Relaxed structures: P213 RuSi(100) on F-43m BeS(100)

1 cell of RuSi(100) on 2 of BeS(100), with [001] along [001]; the film is strained by +3.5% and +3.5% in the plane and −3.4% along its normal. The learned potential PET-MAD placed the film on the substrate, for up to three pairs of terminations. DFT then relaxed up to 6 Å on each side of the interface, with the rest of the substrate held and the rest of the film rigid, and the same atoms of each slab alone.

The interface (16 Be, 20 Ru, 16 S and 20 Si atoms), relaxed in r2SCAN+rVV10:
72
Lattice="3.4399 3.4399 0 -3.4399 3.4399 0 0 0 53.76" pbc="T T F"
Be 0 0.002 6.688
S -0.003 1.859 6.852
S 0 5.022 6.854
Be 1.719 1.719 8.104
Be 1.721 5.157 8.106
S -1.726 3.438 9.329
S 1.725 3.439 9.33
Be 0 0 10.548
Be 0 3.44 10.539
S 0 1.72 11.743
S 0 5.16 11.743
Be -1.72 1.72 12.959
Be 1.72 1.72 12.959
S -1.72 3.44 14.175
S 1.72 3.44 14.175
Be 0 0 15.391
Be 0 3.44 15.391
S 0 1.72 16.607
S 0 5.16 16.607
Be -1.72 1.72 17.824
Be 1.72 1.72 17.824
S -1.72 3.44 19.04
S 1.72 3.44 19.04
Be 0.004 3.447 20.246
Be -0.002 6.874 20.257
S 0.003 1.732 21.451
S 0.003 5.149 21.476
Be -1.692 1.734 22.68
Be 1.697 1.728 22.672
S 1.769 3.437 23.849
S -1.792 3.437 23.947
Be 0.03 3.854 24.795
Ru 3.261 3.359 25.774
Si -0.987 2.126 26.243
Si 1.618 1.716 26.811
Ru 0.602 3.993 26.963
Ru -1.877 3.128 28.163
Si 2.687 3.934 28.234
Si -0.186 4.55 29.141
Ru 0.673 2.226 29.231
Ru -0.237 6.575 30.405
Si -1.355 2.284 30.522
Si 1.509 1.704 31.386
Ru 0.655 4.026 31.501
Ru -1.891 3.133 32.681
Si 2.666 3.98 32.796
Si -0.192 4.567 33.656
Ru 0.664 2.243 33.772
Ru -0.233 6.578 34.951
Si -1.348 2.291 35.069
Si 1.509 1.704 35.928
Ru 0.655 4.026 36.044
Ru -1.891 3.133 37.223
Si 2.666 3.98 37.339
Si -0.192 4.567 38.199
Ru 0.664 2.243 38.314
Ru -0.233 6.578 39.494
Si -1.348 2.291 39.611
Si 1.509 1.704 40.471
Ru 0.655 4.026 40.586
Ru -1.891 3.133 41.766
Si 2.666 3.98 41.881
Si -0.195 4.574 42.728
Ru 0.672 2.233 42.856
Ru -0.225 6.587 44.032
Si -1.338 2.312 44.145
Si 1.53 1.643 44.995
Ru 0.635 4.076 45.027
Ru -1.914 3.02 46.326
Si 2.7 4.028 46.474
Ru 0.917 2.367 47.132
Si -0.324 4.768 47.109

The strained slab of P213 RuSi(100) alone (20 Ru and 20 Si atoms), relaxed in r2SCAN+rVV10:
40
Lattice="3.4399 3.4399 0 -3.4399 3.4399 0 0 0 34.56" pbc="T T F"
Si -1.266 2.173 6.747
Ru 3.355 3.427 6.706
Si 1.631 1.722 7.407
Ru 0.608 3.962 7.603
Ru -1.818 3.122 8.866
Si 2.689 4.019 8.874
Si -0.129 4.562 9.76
Ru 0.702 2.232 9.89
Ru -0.211 6.577 11.048
Si -1.315 2.271 11.169
Si 1.54 1.703 12.031
Ru 0.686 4.025 12.146
Ru -1.86 3.132 13.326
Si 2.697 3.978 13.442
Si -0.161 4.566 14.301
Ru 0.695 2.242 14.417
Ru -0.201 6.577 15.596
Si -1.317 2.29 15.714
Si 1.54 1.703 16.574
Ru 0.686 4.025 16.689
Ru -1.86 3.132 17.869
Si 2.697 3.978 17.984
Si -0.161 4.566 18.844
Ru 0.695 2.242 18.959
Ru -0.201 6.577 20.139
Si -1.317 2.29 20.256
Si 1.54 1.703 21.116
Ru 0.686 4.025 21.231
Ru -1.86 3.132 22.411
Si 2.697 3.978 22.527
Si -0.164 4.572 23.373
Ru 0.704 2.232 23.501
Ru -0.194 6.586 24.678
Si -1.307 2.311 24.79
Si 1.561 1.642 25.64
Ru 0.666 4.075 25.672
Ru -1.883 3.019 26.971
Si 2.731 4.027 27.119
Ru 0.948 2.365 27.777
Si -0.293 4.767 27.755

The interface (16 Be, 20 Ru, 16 S and 20 Si atoms), relaxed in r2SCAN+rVV10:
72
Lattice="3.4399 3.4399 0 -3.4399 3.4399 0 0 0 56" pbc="T T F"
S -0.003 5.164 7.261
Be -1.294 5.158 8.685
Be 1.286 5.158 8.686
S -1.725 3.438 9.779
S 1.719 3.438 9.778
Be -0.003 0.022 11.005
Be -0.002 3.416 11
S 0 1.721 12.22
S 0 5.157 12.197
Be -1.72 1.72 13.418
Be 1.72 1.72 13.418
S -1.72 3.44 14.634
S 1.72 3.44 14.634
Be 0 0 15.85
Be 0 3.44 15.85
S 0 1.72 17.066
S 0 5.16 17.066
Be -1.72 1.72 18.282
Be 1.72 1.72 18.282
S -1.72 3.44 19.498
S 1.72 3.44 19.498
Be 0 0 20.715
Be 0 3.44 20.715
S 0.015 1.725 21.912
S -0.012 5.16 21.936
Be -1.696 1.739 23.1
Be 1.699 1.713 23.164
S 1.728 3.5 24.312
S -1.75 3.39 24.384
Be -0.002 3.555 25.529
Be -0.103 6.75 25.676
S 0.436 1.752 26.479
Ru -0.863 5.174 27.607
Si 1.466 4.069 27.82
Si -2.432 3.127 28.487
Ru -0.142 2.392 28.682
Ru 2.454 3.366 29.898
Si -0.137 4.468 29.932
Si 0.472 1.588 30.832
Ru -1.859 2.434 30.955
Ru -0.957 4.968 32.118
Si 1.624 3.855 32.238
Si -2.389 3.279 33.101
Ru -0.067 2.425 33.216
Ru 2.479 3.319 34.396
Si -0.114 4.436 34.511
Si 0.474 1.578 35.371
Ru -1.85 2.434 35.487
Ru -0.955 4.977 36.666
Si 1.638 3.862 36.783
Si -2.389 3.279 37.643
Ru -0.067 2.425 37.759
Ru 2.479 3.319 38.938
Si -0.114 4.436 39.054
Si 0.474 1.578 39.914
Ru -1.85 2.434 40.029
Ru -0.955 4.977 41.209
Si 1.638 3.862 41.326
Si -2.389 3.279 42.186
Ru -0.067 2.425 42.301
Ru 2.479 3.319 43.481
Si -0.114 4.436 43.596
Si 0.48 1.575 44.443
Ru -1.86 2.443 44.571
Ru -0.946 4.985 45.747
Si 1.658 3.872 45.859
Ru -0.017 2.405 46.742
Si -2.45 3.3 46.71
Ru 2.367 3.296 48.041
Si -0.065 4.47 48.189
Si 0.675 1.446 48.824
Ru -1.727 2.687 48.847
